Relaxed structures from a DFT study of an N vacancy near the interface of SiO2 on Si3N4

They can include metastable forms and reference structures, such as a clean host or a free molecule. Learned potentials proposed many of the starting structures, and made any amorphous part.

A periodic cell (H11N80O75Si97, charge -1), relaxed in r2SCAN:
263
Lattice="11.3 0 0 0 11.3 0 0.0291 0.0511 25.4063" pbc="T T T"
O 6.309 10.194 0.145
Si 6.88 8.675 0.245
N 1.802 6.523 0.346
Si 3.213 9.783 0.319
O 10.517 10.632 0.314
O 8.987 5.964 0.375
N 10.719 7.912 0.42
Si 9.636 2.297 0.687
O 4.999 5.98 0.799
N 4.192 8.419 0.82
O 11.088 2.989 0.948
N 1.678 9.313 0.889
Si 1.157 2.055 1.056
Si 6.129 4.853 1.085
N 3.781 11.196 1.1
N 8.307 3.142 1.29
Si 3.484 3.872 1.319
Si 5.514 10.96 1.289
Si 10.016 6.664 1.408
N 6.272 1.089 1.618
O 2.567 2.575 1.658
N 5.093 3.562 1.726
N 9.267 0.907 1.825
N 6.642 8.013 1.832
Si 10.627 11.163 1.879
N 11.209 5.546 1.993
Si 1.531 6.172 1.964
Si 7.782 1.641 2.077
N 0.685 0.918 2.217
N 2.718 4.998 2.335
N 7.118 5.328 2.433
Si 5.042 8.459 2.378
Si 1.31 9.228 2.584
Si 5.523 2.205 2.728
Si 8.046 3.938 2.806
N 5.217 10.098 2.807
N 9.165 7.148 2.905
N 10.985 9.808 2.854
Si 3.765 11.059 2.893
Si 7.409 6.97 2.954
H 10.271 9.095 2.961
N 1.483 7.576 3.082
N 7.081 2.594 3.415
Si 10.993 4.64 3.444
H 3.64 6.922 3.469
N 2.395 10.215 3.514
N 4.314 1.305 3.633
N 0.893 3.45 3.738
N 9.507 3.867 3.73
N 4.423 7.517 3.688
Si 0.719 1.718 3.838
Si 2.397 4.27 3.851
H 9.73 1.861 4.104
N 10.481 1.295 4.464
Si 9.676 6.738 4.538
N 11.179 6.011 4.637
N 6.847 7.407 4.586
N 2.438 5.695 4.736
Si 1.358 6.941 4.731
N 1.97 1.163 4.912
N 3.447 3.546 4.991
Si 3.538 1.884 5.115
N 8.457 5.567 5.113
Si 1.911 10.734 5.108
H 7.432 2.474 5.214
Si 5.262 7.227 5.161
Si 9.052 4.031 5.459
N 0.349 10.411 5.676
Si 10.304 0.311 5.795
Si 7.808 6.859 5.927
N 9.293 7.786 5.856
N 8.094 2.712 5.961
Si 3.33 5.005 5.965
N 4.896 5.674 6.011
N 1.863 7.714 6.218
N 3.098 10.153 6.232
N 8.944 10.68 6.287
H 10.869 5.01 6.389
H 5.577 10.69 6.396
N 5.084 8.286 6.556
N 4.2 1.546 6.682
N 10.193 4.306 6.661
Si 3.373 8.532 6.801
Si 9.322 9.084 6.914
Si 4.311 11.14 6.966
N 10.764 0.845 7.326
N 2.3 5.17 7.374
Si 5.824 5.27 7.425
N 7.028 6.557 7.398
Si 0.386 10.633 7.389
Si 7.503 2.481 7.556
N 6.097 3.542 7.643
Si 1.844 6.795 7.747
N 7.719 9.156 7.753
Si 8.009 10.892 7.772
N 6.827 0.866 7.92
Si 6.349 8.137 7.866
N 10.794 9.278 7.963
Si 4.706 2.555 8.095
N 1.661 0.198 8.158
N 0.619 3.146 8.261
Si 10.283 3.779 8.251
N 3.187 7.69 8.319
Si 0.561 1.484 8.429
N 8.961 2.694 8.511
Si 1.986 4.055 8.634
N 4.248 10.85 8.69
N 4.927 5.541 8.834
N 3.299 3.089 8.888
N 0.611 6.943 8.954
Si 5.692 0.374 9.247
N 8.902 11.145 9.214
Si 0.279 8.603 9.322
Si 4.318 7.011 9.436
N 5.632 8.147 9.461
Si 2.63 10.963 9.451
Si 9.427 1.446 9.614
N 10.256 4.838 9.596
H 5.284 4.976 9.596
N 5.134 1.868 9.709
N 1.737 9.539 9.882
N 11.117 1.267 9.988
H 9.397 4.843 10.126
N 1.734 4.801 10.172
Si 0.282 5.72 10.218
N 6.476 10.656 10.317
Si 3.603 2.292 10.432
N 2.45 0.992 10.676
Si 8.065 11.159 10.714
N 10.947 8.69 10.906
Si 5.869 9.143 10.856
N 8.458 1.564 10.993
N 3.864 6.472 11.009
H 8.859 7.04 11.004
Si 0.666 0.872 11.408
Si 2.956 4.994 11.364
Si 1.218 9.217 11.49
N 3.699 3.451 11.738
N 11.216 6.238 11.84
Si 10.02 7.527 11.765
O 7.053 8.73 11.909
N 4.456 9.173 11.879
Si 3.794 7.624 12.288
N 1.005 10.697 12.287
N 8.661 10.747 12.283
N 2.065 8.014 12.434
Si 9.061 1.161 12.526
N 10.78 1.597 12.622
O 2.268 5.403 12.784
O 5.65 4.656 12.988
Si 1.189 6.6 12.961
Si 7.393 9.889 13.069
N 6.029 10.985 13.168
Si 4.55 3.481 13.312
N 9.683 8.096 13.318
Si 4.624 10.053 13.46
H 10.256 8.895 13.575
O 8 1.661 13.652
O 5.366 2.159 13.703
N 4.729 7.043 13.676
O 7.529 6.633 13.843
O 3.255 10.885 13.807
Si 6.04 5.931 13.914
Si 1.637 10.715 13.869
Si 6.51 1.076 14.077
Si 0.11 1.935 14.158
O 1.155 3.163 14.221
Si 8.439 7.871 14.476
O 0.962 0.642 14.628
O 3.591 3.751 14.639
O 0.925 6.827 14.557
N 7.516 9.289 14.634
O 1.113 9.431 14.677
Si 4.635 8.178 15.003
O 10.257 2.218 15.234
Si 2.222 3.361 15.446
O 6.141 5.237 15.384
Si 1.534 8.072 15.435
O 6.638 0.554 15.583
O 3.129 8.016 15.616
O 9.202 7.704 15.895
O 5.619 7.583 16.2
O 2.351 1.953 16.294
Si 7.456 10.465 16.255
O 1.561 4.488 16.467
Si 6.245 6.16 16.705
Si 10.245 2.041 16.838
O 10.418 5.748 16.902
O 0.942 8.17 16.933
O 8.712 1.819 17.194
Si 9.262 6.829 17.237
O 0.022 0.924 17.278
O 6.03 10.073 17.253
Si 1.634 0.938 17.398
Si 0.246 4.727 17.437
O 7.736 6.259 17.355
O 1.962 10.617 17.47
O 10.768 3.342 17.617
O 5.38 5.351 17.786
Si 1.23 9.284 18.092
O 4.563 2.955 18.34
Si 7.89 1.935 18.56
O 7.169 3.391 18.581
Si 5.771 10.867 18.616
O 6.773 0.827 18.73
Si 5.699 4.064 18.704
O 9.642 7.568 18.651
O 11.087 9.735 18.683
O 4.325 0.286 18.796
O 2.187 1.633 18.766
O 0.627 5.226 18.92
Si 3.767 1.763 19.119
O 2.088 8.498 19.249
Si 9.949 8.923 19.503
O 8.976 1.635 19.724
O 8.537 9.654 19.783
O 5.987 9.971 19.98
O 5.662 4.695 20.19
O 3.802 6.64 20.244
Si 0.728 5.072 20.521
Si 2.484 7.558 20.515
O 3.912 2.233 20.662
O 1.819 3.903 20.761
Si 7.341 9.931 20.856
O 1.293 6.534 20.991
O 10.598 8.835 21.017
Si 4.802 5.692 21.111
Si 8.94 1.077 21.238
O 10.637 4.626 21.297
O 7.659 0.1 21.525
Si 3.122 3.333 21.527
O 10.229 0.153 21.581
O 2.888 8.538 21.755
O 3.962 4.635 22.023
O 5.783 6.602 21.995
O 7.258 8.786 22.017
O 8.943 2.48 22.063
Si 10.818 10.039 22.104
O 1.097 10.341 22.374
Si 10.034 3.618 22.46
O 2.659 2.516 22.821
Si 6.809 7.475 22.872
O 11.275 2.736 22.987
Si 2.17 9.292 22.975
O 8.089 6.55 23.279
O 10.115 9.529 23.474
Si 1.394 2.981 23.677
O 9.342 4.395 23.712
O 1.435 4.663 23.768
O 1.266 8.218 23.799
O 3.674 6.604 24.009
O 3.205 9.907 24.078
Si 8.327 5.426 24.436
N 6.114 7.84 24.4
Si 2.541 5.552 24.576
H 9.546 1.865 24.721
O 1.485 1.912 24.899
O 6.917 4.818 25.019
Si 4.705 7.221 25.136
Si 9.967 9.319 25.064
O 3.367 4.29 25.178
Si 1.077 8.041 25.387
O 8.449 8.941 25.35

A periodic cell (H11N80O75Si97, net moment 1 μB), relaxed in r2SCAN:
263
Lattice="11.3 0 0 0 11.3 0 0.0291 0.0511 25.4063" pbc="T T T"
O 6.301 10.147 0.13
Si 6.875 8.628 0.226
N 1.795 6.469 0.333
Si 3.215 9.734 0.303
O 10.51 10.589 0.313
O 8.99 5.906 0.369
N 10.719 7.865 0.414
Si 9.63 2.25 0.68
O 4.995 5.925 0.786
N 4.188 8.366 0.799
O 11.087 2.94 0.923
N 1.676 9.268 0.869
Si 1.157 2.01 1.051
Si 6.124 4.8 1.081
N 3.778 11.149 1.087
N 8.308 3.099 1.293
Si 3.48 3.827 1.319
Si 5.512 10.914 1.279
Si 10.012 6.619 1.399
N 6.27 1.04 1.619
O 2.559 2.536 1.67
N 5.089 3.513 1.725
N 9.262 0.864 1.82
N 6.634 7.967 1.811
Si 10.621 11.124 1.877
N 11.204 5.503 1.991
Si 1.526 6.129 1.953
Si 7.779 1.597 2.078
N 0.679 0.878 2.212
N 2.719 4.963 2.329
N 7.112 5.283 2.426
Si 5.033 8.412 2.356
Si 1.304 9.189 2.567
Si 5.521 2.158 2.727
Si 8.04 3.895 2.805
N 10.981 9.767 2.848
N 5.207 10.049 2.795
Si 7.398 6.928 2.935
N 9.155 7.116 2.885
H 10.268 9.05 2.938
Si 3.758 11.015 2.883
N 1.473 7.539 3.065
N 7.079 2.549 3.417
Si 10.982 4.612 3.447
H 3.63 6.862 3.429
N 2.383 10.178 3.508
N 4.308 1.262 3.632
N 0.882 3.424 3.733
N 9.498 3.837 3.739
N 4.402 7.469 3.658
Si 0.71 1.694 3.822
Si 2.386 4.241 3.842
H 9.731 1.881 4.082
N 10.463 1.285 4.436
Si 9.662 6.721 4.519
N 11.162 5.99 4.635
N 6.822 7.374 4.562
N 2.415 5.666 4.727
Si 1.341 6.916 4.715
N 1.956 1.139 4.899
N 3.434 3.521 4.987
Si 3.522 1.859 5.101
N 8.445 5.549 5.091
Si 5.235 7.194 5.131
Si 1.885 10.713 5.092
H 7.436 2.448 5.214
Si 9.039 4.023 5.464
N 0.318 10.413 5.667
Si 10.275 0.319 5.771
N 9.264 7.778 5.83
Si 7.786 6.835 5.898
N 8.082 2.706 5.971
Si 3.301 4.983 5.958
N 4.862 5.659 6.012
N 1.843 7.699 6.203
N 3.063 10.142 6.235
N 8.914 10.689 6.26
H 10.828 5.032 6.412
H 5.545 10.672 6.415
N 5.057 8.271 6.514
N 4.171 1.533 6.68
N 10.149 4.331 6.692
Si 3.35 8.518 6.78
Si 9.289 9.087 6.872
Si 4.273 11.13 6.962
N 10.725 0.866 7.305
N 2.273 5.168 7.37
Si 5.787 5.267 7.424
N 7.005 6.542 7.37
Si 0.346 10.649 7.373
Si 7.469 2.492 7.557
N 6.06 3.541 7.641
Si 1.82 6.795 7.736
N 7.696 9.162 7.724
Si 7.984 10.899 7.743
Si 6.333 8.128 7.792
N 6.799 0.871 7.91
N 10.745 9.291 7.941
N 1.617 0.221 8.145
Si 4.668 2.552 8.082
N 0.576 3.17 8.296
Si 10.241 3.811 8.283
N 3.164 7.689 8.312
Si 0.511 1.504 8.416
N 8.911 2.729 8.544
Si 1.959 4.069 8.64
N 4.208 10.848 8.69
N 4.891 5.532 8.846
N 3.262 3.084 8.883
N 0.575 6.953 8.942
Si 5.66 0.377 9.222
N 8.874 11.172 9.193
Si 0.215 8.606 9.294
Si 4.299 7.019 9.427
N 5.642 8.115 9.38
Si 2.583 10.967 9.425
Si 9.378 1.473 9.628
N 10.232 4.862 9.639
H 5.275 4.977 9.604
N 5.101 1.864 9.705
N 1.669 9.549 9.849
N 11.064 1.283 9.982
H 9.386 4.85 10.19
N 1.738 4.856 10.172
Si 0.268 5.752 10.229
N 6.467 10.64 10.269
Si 3.571 2.299 10.425
N 2.38 1.014 10.658
Si 5.864 9.113 10.727
Si 8.046 11.148 10.682
N 10.885 8.683 10.896
N 8.416 1.542 11.031
N 3.883 6.551 11.048
H 8.805 7.022 11.122
Si 0.619 0.869 11.382
Si 2.97 5.057 11.351
Si 1.159 9.217 11.449
N 4.381 9.251 11.624
N 3.681 3.488 11.712
Si 9.992 7.536 11.817
N 11.214 6.268 11.873
O 6.938 8.689 11.9
Si 3.776 7.768 12.297
N 0.973 10.689 12.255
N 8.608 10.689 12.255
N 2.038 8.068 12.432
Si 4.353 10.754 12.517
Si 9.019 1.097 12.553
N 10.733 1.542 12.629
O 2.298 5.443 12.792
O 5.472 4.856 12.986
Si 1.208 6.627 12.966
Si 7.294 9.882 12.992
N 5.962 11.005 13.062
Si 4.492 3.567 13.284
N 9.643 8.135 13.38
O 5.395 2.269 13.611
O 7.963 1.521 13.748
H 10.28 8.876 13.663
N 4.744 7.347 13.757
Si 1.614 10.645 13.827
O 3.254 10.61 13.757
Si 5.956 6.079 13.942
O 7.47 6.732 13.907
Si 6.401 1.079 14.001
Si 0.107 1.878 14.14
O 1.096 3.149 14.237
Si 8.4 7.938 14.536
O 1.059 0.639 14.572
O 3.547 3.73 14.635
O 0.967 6.83 14.569
N 7.452 9.385 14.631
O 1.002 9.43 14.685
O 10.229 2.057 15.209
O 6.095 5.247 15.338
Si 4.658 8.261 15.276
Si 2.186 3.324 15.448
O 6.183 0.42 15.485
Si 1.5 8.098 15.451
O 3.095 8.188 15.668
Si 6.148 10.062 15.67
O 9.081 7.807 15.997
O 2.368 1.918 16.291
O 5.535 7.434 16.418
O 1.505 4.417 16.485
Si 6.252 6.012 16.749
Si 10.218 1.947 16.812
O 10.431 5.786 16.832
O 0.905 8.136 16.945
O 8.72 1.519 17.176
O 0.062 0.926 17.3
O 7.761 6.13 17.345
Si 9.248 6.801 17.252
O 6.19 9.954 17.315
Si 1.67 0.889 17.394
Si 0.163 4.678 17.406
O 10.569 3.345 17.505
O 1.964 10.561 17.457
O 5.424 5.125 17.774
Si 1.245 9.231 18.11
O 4.677 2.767 18.369
Si 7.959 1.79 18.567
O 7.271 3.259 18.575
Si 5.785 3.895 18.74
O 9.637 7.503 18.675
O 11.102 9.675 18.711
Si 5.838 10.766 18.67
O 4.368 0.136 18.784
O 6.811 0.723 18.783
O 2.251 1.537 18.764
O 0.528 5.103 18.909
Si 3.823 1.623 19.143
O 2.129 8.429 19.232
Si 9.98 8.845 19.539
O 9.056 1.512 19.714
O 8.572 9.599 19.776
O 6.036 9.843 19.994
O 5.732 4.585 20.195
O 3.847 6.549 20.206
Si 0.731 4.976 20.504
Si 2.527 7.466 20.493
O 3.932 2.113 20.677
O 1.842 3.814 20.707
O 1.324 6.441 20.927
Si 7.394 9.843 20.882
O 10.618 8.746 21.042
Si 4.843 5.598 21.088
Si 8.986 0.994 21.248
O 10.658 4.551 21.312
Si 3.13 3.244 21.506
O 7.694 11.322 21.526
O 10.27 0.074 21.591
O 2.917 8.436 21.741
O 8.961 2.409 22.042
O 3.981 4.545 21.98
O 5.806 6.526 21.971
O 7.311 8.696 22.023
Si 10.858 9.963 22.119
O 1.14 10.259 22.343
Si 10.046 3.545 22.472
O 2.655 2.449 22.805
Si 6.824 7.39 22.873
O 11.283 2.66 22.996
Si 2.203 9.205 22.959
O 8.099 6.465 23.275
O 10.145 9.472 23.481
Si 1.405 2.921 23.677
O 9.342 4.313 23.719
O 1.444 4.605 23.742
O 1.279 8.149 23.782
O 3.676 6.539 23.993
O 3.225 9.837 24.058
Si 8.331 5.35 24.442
N 6.114 7.781 24.383
Si 2.538 5.496 24.567
H 9.526 1.812 24.718
O 1.51 1.859 24.9
O 6.915 4.755 25.016
Si 4.703 7.164 25.121
Si 9.966 9.272 25.07
O 3.356 4.232 25.176
O 8.444 8.892 25.326
Si 1.076 7.99 25.372

A periodic cell (H11N80O75Si97, net moment 1 μB), relaxed in r2SCAN:
263
Lattice="11.3 0 0 0 11.3 0 0.0291 0.0511 25.4063" pbc="T T T"
O 6.306 10.152 0.133
Si 6.882 8.634 0.229
N 1.8 6.474 0.332
Si 3.22 9.739 0.307
O 10.519 10.595 0.31
O 8.992 5.916 0.371
N 10.723 7.871 0.41
Si 9.635 2.255 0.677
O 5.002 5.931 0.786
N 4.194 8.371 0.803
O 11.093 2.942 0.919
N 1.681 9.271 0.872
Si 1.164 2.014 1.046
Si 6.131 4.805 1.079
N 3.782 11.153 1.09
N 8.312 3.103 1.29
Si 3.486 3.832 1.318
Si 5.516 10.919 1.281
Si 10.017 6.626 1.4
N 6.274 1.046 1.618
O 2.565 2.54 1.667
N 5.095 3.519 1.724
N 9.268 0.868 1.816
N 6.641 7.973 1.815
Si 10.627 11.128 1.874
N 11.207 5.508 1.99
Si 1.53 6.132 1.953
Si 7.784 1.601 2.075
N 0.685 0.882 2.209
N 2.722 4.966 2.329
N 7.117 5.288 2.426
Si 5.04 8.417 2.36
Si 1.309 9.192 2.569
Si 5.525 2.163 2.726
Si 8.045 3.899 2.803
N 10.986 9.772 2.847
N 5.213 10.055 2.798
Si 7.404 6.932 2.939
N 9.161 7.119 2.89
H 10.272 9.056 2.942
Si 3.763 11.019 2.885
N 1.477 7.541 3.066
N 7.084 2.553 3.414
Si 10.986 4.613 3.445
H 3.636 6.87 3.436
N 2.388 10.18 3.509
N 4.313 1.266 3.633
N 0.885 3.424 3.732
N 9.502 3.839 3.737
N 4.409 7.476 3.664
Si 0.713 1.693 3.822
Si 2.39 4.242 3.843
H 9.731 1.867 4.087
N 10.469 1.279 4.441
Si 9.666 6.72 4.524
N 11.166 5.989 4.635
N 6.829 7.38 4.568
N 2.421 5.667 4.728
Si 1.345 6.916 4.715
N 1.96 1.138 4.901
N 3.436 3.52 4.989
Si 3.526 1.858 5.103
N 8.445 5.55 5.095
Si 5.243 7.198 5.137
Si 1.891 10.711 5.094
H 7.435 2.447 5.209
Si 9.04 4.02 5.46
N 0.326 10.405 5.672
Si 10.283 0.307 5.775
N 9.272 7.774 5.839
Si 7.791 6.838 5.905
N 8.082 2.702 5.966
Si 3.309 4.982 5.958
N 4.871 5.656 6.007
N 1.845 7.696 6.205
N 3.067 10.138 6.237
N 8.921 10.678 6.268
H 10.834 5.024 6.404
H 5.549 10.668 6.417
N 5.061 8.266 6.529
N 4.174 1.528 6.683
N 10.155 4.324 6.683
Si 3.351 8.514 6.784
Si 9.297 9.078 6.887
Si 4.277 11.124 6.967
N 10.733 0.852 7.309
N 2.278 5.163 7.37
Si 5.797 5.26 7.417
N 7.01 6.542 7.378
Si 0.357 10.638 7.38
Si 7.472 2.482 7.552
N 6.064 3.533 7.639
Si 1.82 6.788 7.737
N 7.7 9.155 7.738
Si 7.989 10.892 7.748
Si 6.333 8.125 7.817
N 6.803 0.863 7.913
N 10.758 9.282 7.953
Si 4.672 2.545 8.084
N 1.623 0.209 8.162
N 0.578 3.159 8.279
Si 10.244 3.8 8.271
N 3.162 7.685 8.314
Si 0.518 1.495 8.416
N 8.917 2.717 8.533
Si 1.956 4.058 8.632
N 4.213 10.84 8.694
N 4.9 5.527 8.832
N 3.261 3.076 8.881
N 0.582 6.942 8.95
Si 5.663 0.37 9.227
N 8.881 11.166 9.197
Si 0.231 8.598 9.307
Si 4.298 7.004 9.42
N 5.627 8.122 9.411
Si 2.593 10.959 9.445
Si 9.383 1.47 9.625
N 10.227 4.851 9.628
H 5.274 4.97 9.593
N 5.101 1.857 9.708
N 1.683 9.541 9.871
N 11.072 1.287 9.986
N 1.718 4.821 10.172
H 9.373 4.846 10.167
Si 0.261 5.734 10.228
N 6.463 10.639 10.283
Si 3.568 2.288 10.42
N 2.414 0.985 10.687
Si 8.043 11.149 10.679
Si 5.842 9.128 10.769
N 10.898 8.672 10.904
N 8.407 1.546 11.018
N 3.866 6.495 11.019
H 8.808 7.02 11.103
Si 2.95 5.018 11.345
Si 0.622 0.873 11.388
Si 1.167 9.215 11.47
N 3.675 3.465 11.714
N 4.37 9.207 11.702
Si 9.995 7.524 11.807
N 11.206 6.247 11.873
O 6.955 8.691 11.911
Si 3.774 7.669 12.283
N 0.923 10.691 12.27
N 8.624 10.701 12.25
N 2.044 8.037 12.428
Si 9.011 1.113 12.541
N 10.713 1.578 12.624
O 2.29 5.425 12.786
O 5.557 4.755 12.971
Si 1.2 6.61 12.967
Si 7.342 9.875 12.998
N 5.959 10.963 13.07
Si 4.473 10.123 13.197
Si 4.505 3.528 13.275
N 9.646 8.132 13.366
O 5.357 2.204 13.614
H 10.263 8.896 13.628
O 7.943 1.511 13.735
N 4.767 7.199 13.706
O 3.182 10.982 13.702
Si 1.565 10.726 13.839
Si 6.003 5.988 13.933
O 7.503 6.692 13.909
Si 6.39 1.047 14.004
Si 0.059 1.926 14.143
O 1.147 3.115 14.184
Si 8.423 7.905 14.535
O 0.873 0.615 14.637
O 3.568 3.739 14.627
O 0.979 6.832 14.571
N 7.49 9.365 14.638
O 1.107 9.433 14.665
Si 4.686 8.281 15.11
O 10.214 2.228 15.224
O 6.14 5.186 15.345
Si 2.206 3.302 15.42
Si 1.561 8.093 15.438
O 6.222 0.4 15.502
O 3.157 8.145 15.645
Si 6.232 10.048 15.722
O 9.122 7.8 15.988
O 2.395 1.882 16.235
O 5.617 7.467 16.275
O 1.491 4.365 16.467
Si 6.273 6.041 16.71
Si 10.214 2.005 16.821
O 10.453 5.783 16.835
O 0.951 8.146 16.926
O 8.722 1.545 17.172
O 0.062 0.968 17.269
O 7.778 6.144 17.331
Si 9.269 6.799 17.251
Si 1.671 0.902 17.365
Si 0.179 4.677 17.418
O 6.243 9.948 17.359
O 1.958 10.577 17.451
O 10.561 3.365 17.59
O 5.426 5.204 17.77
Si 1.25 9.241 18.1
O 4.672 2.819 18.339
O 7.265 3.298 18.546
Si 7.958 1.83 18.56
O 2.257 1.575 18.722
Si 5.783 3.949 18.711
O 9.648 7.505 18.675
O 11.097 9.678 18.683
Si 5.848 10.798 18.686
O 4.377 0.172 18.751
O 6.812 0.761 18.785
O 0.577 5.138 18.903
Si 3.828 1.663 19.107
O 2.125 8.45 19.237
Si 9.982 8.855 19.531
O 9.051 1.549 19.712
O 8.569 9.602 19.774
O 6.032 9.888 20.019
O 5.735 4.614 20.179
O 3.849 6.57 20.207
Si 0.746 4.997 20.503
Si 2.529 7.487 20.496
O 3.937 2.136 20.648
O 1.851 3.831 20.708
O 1.33 6.462 20.939
Si 7.401 9.862 20.889
O 10.629 8.77 21.031
Si 4.848 5.618 21.082
Si 8.996 1.018 21.242
O 10.668 4.568 21.303
Si 3.143 3.257 21.496
O 7.712 11.34 21.529
O 10.282 0.095 21.575
O 2.923 8.458 21.742
O 8.973 2.428 22.044
O 3.995 4.556 21.973
O 5.811 6.543 21.968
O 7.317 8.713 22.029
Si 10.864 9.984 22.114
O 1.145 10.277 22.349
Si 10.06 3.564 22.467
O 2.672 2.457 22.794
Si 6.83 7.402 22.874
O 11.297 2.674 22.987
Si 2.207 9.221 22.962
O 8.104 6.476 23.274
O 10.147 9.489 23.473
Si 1.42 2.93 23.668
O 9.359 4.331 23.717
O 1.458 4.613 23.735
O 1.283 8.162 23.782
O 3.683 6.549 23.994
O 3.231 9.848 24.063
Si 8.338 5.361 24.44
N 6.121 7.788 24.385
Si 2.546 5.504 24.566
H 9.53 1.819 24.713
O 1.52 1.87 24.894
O 6.923 4.762 25.014
Si 4.71 7.172 25.123
Si 9.972 9.28 25.063
O 3.363 4.239 25.175
O 8.451 8.901 25.323
Si 1.081 7.996 25.372
